Relaxed crystal structures

Mn2Tc3O8 (C2/m), relaxed in r2SCAN+U:
{"group": "C2/m", "cell": {"a": 11.07, "b": 5.706, "c": 5.128, "beta": 111.62}, "sites": [["Tc", "2c", 0, 0, 0.5], ["Tc", "4g", 0, 0.2866, 0], ["Mn", "4i", 0.7294, 0, 0.6665], ["O", "8j", 0.1141, 0.2361, 0.4044], ["O", "4i", 0.1005, 0, 0.9213], ["O", "4i", 0.6227, 0, 0.9306]]}

MnRu2O6 (P63/mcm), relaxed in r2SCAN+U:
{"group": "P6_3/mcm", "cell": {"a": 4.998, "c": 9.575}, "sites": [["Mn", "2a", 0, 0, 0.25], ["Ru", "4d", "1/3", "2/3", 0], ["O", "12k", 0.3477, 0, 0.1116]]}

MnTcO3 (R32), relaxed in r2SCAN+U:
{"group": "R32", "cell": {"a": 5.284, "c": 13.963}, "sites": [["Tc", "6c", 0, 0, 0.0995], ["Mn", "6c", 0, 0, 0.3934], ["O", "9d", 0.2859, 0, 0], ["O", "9e", 0.6718, 0, 0.5]]}
